Relaxed surfaces of La7NaITa7O32 (P1)

Miller indices refer to the conventional cell with roughly a = 9.5 Å, b = 11.1 Å, c = 9.6 Å, alpha = 54.5°, beta = 77.8°, gamma = 54.0°. A slab's termination, or an adsorbate's site, needn't be the most stable one. Unless it was free, the lattice is the bulk crystal's, which may come from another functional.

A (100) slab (2 I, 14 La, 2 Na, 64 O and 14 Ta atoms), relaxed in r2SCAN with the first 40 atoms held:
96
Lattice="9.5766 0 0 3.0624 9.0776 0 0 0 28.9696" pbc="T T F"
O 6.783 2.803 11.913
O 3.165 1.098 11.988
Ta 5.103 1.806 12.017
Ta 8.206 4.149 12.032
O 9.539 5.663 12.004
Ta 11.409 6.393 12.039
O 3.697 7.124 11.987
Ta 4.85 8.754 12.123
Na 8.25 0.862 13.341
O 4.383 3.081 13.256
O 9.135 3.181 13.294
La 4.989 5.403 13.315
La 8.354 7.51 13.322
O 10.83 7.636 13.297
O 5.934 7.722 13.343
La 1.946 2.903 13.363
O 1.009 0.532 13.619
O 5.698 0.798 13.573
O 7.375 5.142 13.557
O 2.461 5.259 13.581
O 2.772 1.999 15.403
O 4.414 6.406 15.394
O 9.119 6.563 15.351
O 7.88 1.757 15.482
La 5.162 1.761 15.632
La 8.21 4.244 15.582
La 11.46 6.262 15.634
O 10.579 3.96 15.722
O 5.749 4.084 15.685
La 4.983 8.718 15.659
O 7.393 8.569 15.763
O 12.075 8.508 16.115
O 6.984 6.068 16.939
O 6.601 0.117 17.035
O 0.608 1.474 16.973
Ta 2.041 2.989 17.033
O 3.267 4.518 16.989
Ta 5.086 5.34 17.004
Ta 8.32 7.451 17.044
I 8.35 0.877 17.056
O 8.923 3.024 7.849
O 4.271 3.189 7.846
O 10.432 7.542 7.922
O 0.931 0.588 8.022
O 5.924 7.506 8.037
O 5.479 0.593 8.203
O 2.412 5.326 8.168
O 7.11 5.084 8.34
La 6.432 2.79 8.473
La 9.707 5.172 8.648
La 3.164 7.548 8.68
La 3.274 0.791 8.936
Ta 9.68 1.865 9.169
O 1.881 2.799 9.193
O 7.93 0.917 9.295
Ta 3.357 4.098 9.284
Ta 9.633 8.567 9.315
I 6.451 6.423 9.43
O 8.262 7.033 9.42
O 4.701 5.685 9.451
O 4.592 2.766 10.283
O 9.053 3.458 10.379
O 10.987 7.411 10.381
O 5.963 7.914 10.476
O 0.762 0.637 10.662
O 5.62 0.179 10.921
O 2.496 4.762 10.916
O 6.787 5.467 10.981
O 9.756 6.378 17.806
O 3.361 1.773 17.851
O 7.84 2.478 17.867
O 4.518 6.998 17.948
O 5.586 4.29 18.476
O 10.677 3.629 18.554
O 7.571 8.179 18.611
O 8.72 0.087 18.688
O 5.635 1.701 19.525
O 8.212 4.696 19.455
O 2.296 6.27 19.549
O 2.003 0.048 19.588
Ta 3.805 0.944 19.705
Ta 10.164 5.344 19.68
Ta 3.698 7.628 19.741
Ta 6.827 3.318 19.774
La 10.234 1.96 20.44
La 7.012 6.596 20.51
La 10.024 9.001 20.546
O 3.045 2.27 20.702
O 9.378 6.749 20.711
O 7.923 2.121 20.798
Na 3.708 4.471 20.932
O 4.701 6.638 20.878
O 12.365 8.712 21.025
O 10.542 4.227 21.086
O 6.122 4.284 21.127
O 7.562 8.882 21.085

A (010) slab (2 I, 14 La, 2 Na, 64 O and 14 Ta atoms), relaxed in r2SCAN with the first 41 atoms held:
96
Lattice="9.5766 0 0 2.0314 9.3245 0 0 0 29.8506" pbc="T T F"
Ta 6.27 0.375 12.132
O 5.835 4.4 12.1
La 3.304 4.679 12.075
O 7.354 1.968 12.246
O 2.674 1.981 12.343
La 9.774 2.076 12.43
O 2.586 8.64 12.438
O 4.688 6.802 12.684
O 5.117 1.225 13.529
La 9.631 5.827 13.735
O 7.169 6.004 13.803
O 9.249 8.713 13.791
O 2.422 6.108 13.882
Ta 3.461 7.739 13.893
Ta 3.253 1.698 14.089
La 6.41 3.313 14.136
O 3.882 3.612 14.095
O 8.796 3.663 14.204
O 4.866 9.103 14.339
O 1.383 2.101 14.699
O 8.105 1.476 15.238
O 2.028 8.584 15.151
I 9.77 9.003 15.586
O 4.192 7.006 15.654
La 6.582 7.331 15.711
O 9.3 7.213 15.802
Ta 9.626 3.016 15.906
O 10.555 4.607 15.943
O 5.803 4.634 16.045
O 3.9 1.996 16.088
La 3.367 4.826 16.126
O 5.99 0.11 16.211
O 8.204 3.714 17.062
O 10.433 9.096 17.309
O 0.877 2.08 17.418
La 3.341 8.604 17.408
O 5.751 8.776 17.467
Ta 4.647 1.145 17.614
O 7.119 6.237 17.702
Ta 6.524 4.385 17.806
Na 9.67 6.012 17.788
O 4.991 3.317 7.702
O 2.557 2.068 7.903
O 3.821 5.769 7.962
O 6.255 7.991 8.025
I 3.273 3.745 8.208
O 7.326 1.622 8.422
La 9.578 1.868 8.399
O 1.449 4.246 8.74
O 11.036 8.729 8.686
La 8.542 8.789 8.79
Ta 4.995 6.973 8.853
O 9.096 6.488 8.975
O 8.764 3.636 9.779
La 6.397 3.161 9.911
O 3.983 8.109 9.896
O 3.767 3.573 9.96
O 5.948 5.949 10.061
Ta 9.762 5.267 10.161
Na 3.079 0.885 10.396
O 0.572 1.012 10.391
O 5.474 0.999 10.513
Ta 2.006 8.403 10.453
O 1.805 6.458 10.624
O 9.72 8.774 11.04
O 8.398 5.81 11.489
O 0.953 4.316 11.891
O 7.054 8.134 11.921
Ta 6.543 6.28 12.059
O 2.569 6.419 17.949
O 6.094 2.421 18.052
O 4.625 4.753 18.335
O 3.296 1.881 18.79
O 1.718 4.214 19.171
Ta 1.438 2.371 19.345
O 0.69 0.355 19.417
O 5.467 0.357 19.367
La 7.797 0.542 19.517
O 9.285 7.313 19.568
Ta 3.224 5.553 19.654
O 9.035 2.69 19.82
O 7.043 4.775 19.797
O 4.331 7.163 19.856
La 6.689 7.506 19.911
O 4.003 4.243 20.787
Ta 8.065 3.787 20.966
O 2.1 6.36 21.049
La 4.409 1.91 21.059
O 1.933 1.961 21.108
Ta 9.724 6.964 21.308
La 3.44 8.733 21.39
O 5.648 9.109 21.443
O 6.892 2.524 21.631
O 10.467 8.698 21.603
O 9.255 4.951 21.809
O 7.998 7.268 21.893

A (001) slab (2 I, 14 La, 2 Na, 64 O and 14 Ta atoms), relaxed in r2SCAN with the first 43 atoms held:
96
Lattice="9.4668 0 0 2.9501 9.0758 0 0 0 30.2367" pbc="T T F"
La 1.002 2.311 12.042
O 4.439 6.589 12.271
O 7.672 2.052 12.376
O 0.108 0.173 12.52
O 6.272 4.674 12.495
Ta 7.514 0.155 12.735
O 2.336 4.634 12.8
Ta 4.254 4.74 12.808
O 5.622 0.063 12.879
O 4.693 2.882 13.43
O 10.942 7.43 13.401
Ta 3.892 1.076 13.576
Ta 10.142 5.586 13.555
O 6.342 8.207 13.74
O 9.567 3.738 13.768
O 8.333 6.08 13.96
O 2.147 1.482 14.079
La 7.311 3.467 14.307
La 4.056 7.983 14.269
O 4.292 5.416 14.648
O 7.498 0.923 14.797
O 10.643 5.737 15.44
O 4.54 0.934 15.466
Na 1.469 2.953 15.787
La 7.696 7.509 15.781
O 0.165 0.037 16.138
O 6.669 4.908 16.111
O 5.39 7.27 16.316
O 8.719 2.523 16.437
I 8.023 0.805 16.626
Ta 4.831 5.319 16.568
O 4.237 3.512 16.684
O 10.123 8.228 16.808
Ta 4.361 1.608 17.341
O 6.508 1.711 17.303
O 3.203 6.253 17.306
Ta 10.714 6.113 17.364
O 2.479 1.672 17.513
O 8.732 6.279 17.579
O 10.516 4.335 17.806
O 7.244 8.826 17.862
La 7.856 4.153 18.14
La 4.575 8.588 18.142
O 2.562 0.692 7.928
O 9.683 4.356 7.965
La 9.766 1.957 8.266
O 4.716 3.516 8.256
Na 6.416 6.659 8.261
O 11.615 8.537 8.447
O 7.388 1.687 8.658
O 4.225 6.038 8.783
O 9.14 7.126 8.858
Ta 9.889 8.886 9.076
I 3.485 4.417 9.206
O 5.127 0.67 9.512
O 2.448 2.893 9.475
Ta 3.187 0.693 9.644
Ta 9.316 5.186 9.576
O 7.402 5.272 9.768
O 2.013 5.42 9.841
O 1.146 0.874 10.113
O 5.916 7.956 10.097
O 9.127 3.345 10.269
La 6.669 3.112 10.385
La 3.399 7.773 10.422
O 4.332 4.164 10.817
O 10.435 8.695 10.863
O 9.492 5.802 11.603
O 3.327 1.268 11.686
La 7.17 6.799 11.901
O 8.735 0.628 18.42
O 5.53 5.186 18.508
O 4.552 2.284 19.236
O 10.77 6.859 19.273
La 2.133 3.154 19.671
La 8.409 7.757 19.705
O 5.784 7.554 19.938
O 9.02 3.005 19.95
O 1.328 0.975 20.199
O 7.619 5.544 20.205
O 6.88 1.032 20.493
O 3.642 5.608 20.52
Ta 5.571 5.669 20.546
Ta 8.795 1.168 20.636
Ta 5.121 2.017 20.987
Ta 11.355 6.542 21.001
O 6.004 3.728 21.29
O 2.72 8.276 21.333
O 4.674 0.14 21.418
O 10.883 4.644 21.354
O 3.441 2.362 21.684
O 9.679 6.846 21.758
La 8.677 4.382 21.881
La 5.409 8.818 21.874
O 5.71 6.479 22.236
O 8.892 1.95 22.289
